Relaxed structures: InAs0.9375Sb0.0625/In0.125Al0.875Sb on In0.125Al0.875Sb(110)

Each layer is strained to the substrate's lattice, and an alloy is one quasirandom cell.

Bulk InAs0.9375Sb0.0625, strained in its (110) plane (InAs0.9375Sb0.0625), relaxed in r2SCAN+rVV10:
{"group": "Pmm2", "cell": {"a": 8.558, "b": 8.782, "c": 12.42}, "sites": [["As", "1a", 0, 0, 0.3761], ["As", "1a", 0, 0, 0.876], ["As", "1b", 0, 0.5, 0.3759], ["As", "1b", 0, 0.5, 0.8757], ["As", "1c", 0.5, 0, 0.376], ["As", "1c", 0.5, 0, 0.8759], ["As", "1d", 0.5, 0.5, 0.3759], ["As", "4i", 0.2476, 0.2483, 0.1282], ["As", "4i", 0.2484, 0.2479, 0.6238], ["In", "2e", 0.2484, 0, 0.251], ["In", "2e", 0.2496, 0, 0.7492], ["In", "2f", 0.2401, 0.5, 0.7424], ["In", "2f", 0.25, 0.5, 0.2493], ["In", "2g", 0, 0.2485, 0.4971], ["In", "2g", 0, 0.2497, 0.9988], ["In", "2h", 0.5, 0.2399, 0.0056], ["In", "2h", 0.5, 0.25, 0.4987], ["Sb", "1d", 0.5, 0.5, 0.8763]]}

A superlattice of the two layers (28 Al, 30 As, 36 In and 34 Sb atoms), relaxed in r2SCAN:
128
Lattice="8.7823 0 0 0 12.42 0 0 0 34.6731" pbc="T T T"
As 6.585 4.573 1.011
As 6.587 10.743 0.992
As 2.194 10.772 1.017
As 2.196 4.645 1.09
In 4.397 6.119 1.064
In 8.775 6.118 1.059
In 4.402 12.284 1.087
In 8.77 12.282 1.108
In 6.586 9.104 3.073
As 0.02 1.492 3.197
As 4.371 1.488 3.188
In 2.196 3.029 3.174
In 6.586 2.991 3.164
As 0.015 7.644 3.211
As 4.376 7.645 3.214
In 2.195 9.195 3.165
As 2.196 4.562 5.344
As 6.586 4.558 5.316
As 2.196 10.773 5.317
Sb 6.587 10.785 5.299
In 0 6.085 5.36
In 4.391 6.085 5.36
In 0.092 12.39 5.355
In 4.3 12.39 5.356
As 0.015 1.492 7.51
As 4.377 1.487 7.52
In 2.197 3.016 7.498
In 6.586 2.996 7.467
As 0.016 7.643 7.511
As 4.375 7.645 7.507
In 6.586 9.126 7.539
In 2.196 9.201 7.469
As 2.198 4.571 9.624
As 6.586 4.564 9.614
In 0.012 6.075 9.647
In 4.381 6.077 9.641
As 2.195 10.775 9.61
As 6.588 10.77 9.611
In 0.001 12.3 9.622
In 4.39 12.301 9.644
As 0.014 1.478 11.743
In 2.196 3.003 11.74
In 6.586 2.987 11.749
In 6.591 9.13 11.681
In 2.195 9.206 11.749
As 4.377 1.473 11.78
As 0.017 7.647 11.781
As 4.376 7.657 11.766
As 2.202 4.581 13.872
As 6.581 4.576 13.876
In 0 6.09 13.942
In 4.392 6.092 13.913
As 2.196 10.766 13.905
Sb 6.591 10.765 13.933
In 0.09 12.381 13.909
In 4.305 12.375 13.957
As 0.02 1.58 15.994
In 6.572 3.035 16.026
In 2.211 3.071 16.039
In 2.208 9.187 16.043
As 4.372 1.506 16.118
As 0.023 7.632 16.126
As 4.368 7.605 16.105
In 6.574 9.088 16.158
In 0.002 0.106 18.168
Al 4.385 0.126 18.165
Al 0.009 6.3 18.193
Al 4.382 6.294 18.186
Sb 2.194 4.765 18.284
Sb 6.588 4.768 18.273
Sb 2.285 10.914 18.269
Sb 6.494 10.923 18.289
Sb 4.395 1.647 20.396
Al 2.21 3.209 20.44
Sb 4.399 7.857 20.381
Sb 8.775 7.883 20.374
Sb 8.778 1.717 20.476
Al 6.571 3.224 20.457
Al 2.209 9.399 20.458
Al 6.573 9.405 20.455
Sb 2.202 4.857 22.522
Al 4.406 0.073 22.576
Al 8.766 0.071 22.578
Sb 6.576 4.784 22.627
Al 4.405 6.337 22.572
Al 8.765 6.342 22.57
Sb 6.585 10.938 22.628
Sb 2.196 10.968 22.631
Sb 8.697 1.65 24.709
Sb 4.477 1.579 24.783
In 2.213 3.224 24.79
Al 6.57 3.227 24.804
Sb 4.389 7.841 24.78
Sb 0.001 7.862 24.786
Al 2.207 9.395 24.806
Al 6.574 9.386 24.808
Al 4.404 0.083 26.994
In 8.771 0.083 27.017
Sb 6.587 4.758 27.011
Al 4.404 6.322 26.993
Al 8.769 6.326 26.987
Sb 2.28 10.895 27.015
Sb 6.502 10.875 27.018
Sb 2.195 4.828 27.083
Sb 4.392 1.663 29.164
Al 2.214 3.235 29.219
Al 6.571 3.235 29.226
Sb 4.4 7.849 29.189
Sb 8.775 7.88 29.163
Al 2.211 9.393 29.225
Al 6.573 9.384 29.212
Sb 0.002 1.739 29.278
Al 4.405 0.08 31.325
Sb 2.2 4.842 31.34
Al 8.766 6.335 31.341
Al 8.769 0.08 31.362
Sb 6.582 4.771 31.427
Al 4.407 6.333 31.374
Sb 6.587 10.95 31.368
Sb 2.196 10.972 31.402
Sb 4.487 1.579 33.519
Sb 4.392 7.898 33.532
Sb 8.781 7.888 33.516
Sb 8.684 1.577 33.551
In 2.193 3.173 33.597
Al 6.586 3.213 33.628
Al 2.193 9.431 33.618
Al 6.589 9.432 33.588
